Relaxed crystal structures

HfTi7N8 (Fm-3m), relaxed in r2SCAN:
{"group": "Fm-3m", "cell": {"a": 8.552}, "sites": [["Hf", "4a", 0, 0, 0], ["Ti", "4b", 0.5, 0.5, 0.5], ["Ti", "24d", 0, 0.25, 0.25], ["N", "8c", 0.25, 0.25, 0.25], ["N", "24e", 0.2542, 0, 0]]}

Hf7N8 (P-1), relaxed in r2SCAN:
{"group": "P-1", "cell": {"a": 5.498, "b": 5.517, "c": 6.378, "alpha": 89.98, "beta": 73.09, "gamma": 80.29}, "sites": [["Hf", "1a", 0, 0, 0], ["Hf", "2i", 0.0046, 0.5013, 0.7422], ["Hf", "2i", 0.4791, 0.7506, 0.1338], ["Hf", "2i", 0.4936, 0.7643, 0.6232], ["N", "2i", 0.2494, 0.623, 0.9349], ["N", "2i", 0.2583, 0.609, 0.4369], ["N", "2i", 0.2593, 0.1348, 0.6953], ["N", "2i", 0.2621, 0.1307, 0.1738]]}

HfN (Fm-3m), relaxed in PBEsol:
{"group": "Fm-3m", "cell": {"a": 4.501}, "sites": [["Hf", "4a", 0, 0, 0], ["N", "4b", 0.5, 0.5, 0.5]]}

Ti8N5 (P-4m2), relaxed in r2SCAN:
{"group": "P-4m2", "cell": {"a": 4.18, "c": 8.584}, "sites": [["Ti", "2e", 0, 0, 0.2407], ["Ti", "2f", 0.5, 0.5, 0.2561], ["Ti", "2g", 0, 0.5, 0.0159], ["Ti", "2g", 0, 0.5, 0.4851], ["N", "1a", 0, 0, 0], ["N", "1b", 0.5, 0.5, 0], ["N", "1c", 0.5, 0.5, 0.5], ["N", "2g", 0, 0.5, 0.2488]]}

Ti3N2 (R-3c), relaxed in r2SCAN:
{"group": "R-3c", "cell": {"a": 5.171, "c": 14.407}, "sites": [["Ti", "18e", 0.3233, 0, 0.25], ["N", "12c", 0, 0, 0.1595]]}

HfTi3N4 (Pm-3m), relaxed in r2SCAN:
{"group": "Pm-3m", "cell": {"a": 4.325}, "sites": [["Hf", "1a", 0, 0, 0], ["Ti", "3c", 0, 0.5, 0.5], ["N", "1b", 0.5, 0.5, 0.5], ["N", "3d", 0.5, 0, 0]]}

Hf5TiN6 (C2/m), relaxed in r2SCAN:
{"group": "C2/m", "cell": {"a": 5.496, "b": 9.517, "c": 5.491, "beta": 109.42}, "sites": [["Hf", "2a", 0, 0, 0], ["Hf", "4g", 0, 0.3358, 0], ["Hf", "4h", 0, 0.1658, 0.5], ["Ti", "2d", 0, 0.5, 0.5], ["N", "4i", 0.2502, 0, 0.749], ["N", "8j", 0.2491, 0.3336, 0.7486]]}

Hf4TiN4 (I4/m), relaxed in r2SCAN:
{"group": "I4/m", "cell": {"a": 7.021, "c": 4.538}, "sites": [["Hf", "8h", 0.1959, 0.3944, 0], ["Ti", "2a", 0, 0, 0], ["N", "8h", 0.0981, 0.7017, 0]]}

Hf2N (P42/mnm), relaxed in r2SCAN:
{"group": "P4_2/mnm", "cell": {"a": 5.321, "c": 3.248}, "sites": [["Hf", "4f", 0.2952, 0.2952, 0], ["N", "2a", 0, 0, 0]]}

Ti2N (P4/mmm), relaxed in r2SCAN:
{"group": "P4/mmm", "cell": {"a": 3.014, "c": 4.06}, "sites": [["Ti", "1a", 0, 0, 0], ["Ti", "1d", 0.5, 0.5, 0.5], ["N", "1c", 0.5, 0.5, 0]]}
